Relaxed structures: InAs0.4375P0.5625/In0.5Al0.5As on InP(001)

Each layer is strained to the substrate's lattice, and an alloy is one quasirandom cell.

A superlattice of the two layers (Al12As33In36P15), relaxed in r2SCAN:
96
Lattice="8.3226 0 0 0 8.3226 0 0 0 35.7555" pbc="T T T"
In 4.212 8.284 0.737
In 4.171 4.195 0.822
In 8.313 4.181 0.799
In 8.27 8.301 0.751
P 2.077 4.191 2.284
P 6.245 4.175 2.294
As 2.085 8.294 2.263
P 6.235 8.307 2.278
In 6.21 2.077 3.736
In 2.118 2.116 3.773
In 2.077 6.207 3.843
In 6.244 6.244 3.782
P 4.18 2.085 5.272
As 8.309 2.082 5.293
P 4.183 6.237 5.284
P 8.3 6.238 5.291
In 4.201 0.001 6.756
In 4.207 4.159 6.764
In 8.275 4.207 6.82
In 8.28 8.274 6.814
As 2.097 4.177 8.317
P 6.223 4.176 8.316
As 2.096 8.306 8.315
P 6.224 8.307 8.314
In 6.24 2.083 9.773
In 6.198 6.238 9.823
In 2.079 2.078 9.866
In 2.128 6.244 9.915
As 4.189 2.08 11.391
As 8.292 2.088 11.4
P 4.19 6.24 11.392
As 8.298 6.234 11.401
In 4.171 4.205 12.918
In 4.21 8.276 12.913
In 8.272 0.001 12.968
In 8.316 4.16 12.997
P 2.115 4.168 14.43
P 6.21 4.172 14.436
As 2.098 8.316 14.464
P 6.222 8.306 14.474
In 6.169 2.094 15.908
In 2.157 2.136 15.972
In 2.102 6.186 15.984
In 6.22 6.221 15.95
As 8.298 2.181 17.429
P 8.313 6.14 17.413
P 4.192 2.086 17.53
P 4.172 6.237 17.496
Al 4.186 4.181 18.764
Al 8.297 4.217 18.794
Al 4.179 8.303 18.767
In 8.301 8.271 18.828
As 2.09 4.172 20.077
As 2.206 -0.001 20.206
As 6.23 4.263 20.174
As 6.11 8.229 20.288
In 2.125 2.126 21.717
In 6.204 2.119 21.715
In 2.129 6.205 21.728
Al 6.198 6.21 21.697
As 8.209 6.24 23.105
As 0.003 2.08 23.231
As 4.284 6.128 23.241
As 4.165 2.188 23.355
In 8.282 4.199 24.749
In 8.281 8.282 24.749
Al 4.196 4.194 24.756
In 4.198 8.286 24.755
As 2.186 4.277 26.164
As 6.129 4.164 26.282
As 2.078 8.217 26.281
As 6.241 0.002 26.397
In 2.119 2.119 27.683
Al 6.209 2.116 27.69
Al 2.116 6.21 27.674
Al 6.21 6.211 27.682
As 0.001 6.122 28.974
As 8.216 2.194 29.088
As 4.164 6.24 29.098
As 4.276 2.082 29.213
Al 4.191 4.195 30.518
Al 8.291 4.195 30.501
Al 4.198 8.288 30.521
In 8.283 8.285 30.482
As 2.075 4.165 31.804
As 2.171 0.001 31.888
As 6.246 4.282 31.916
As 6.148 8.211 32.018
In 2.098 2.107 33.43
In 6.228 2.116 33.428
In 2.085 6.221 33.434
Al 6.236 6.214 33.454
As 4.258 6.206 34.907
As 8.224 6.225 34.901
As 0 2.095 34.983
As 4.164 2.108 35.017
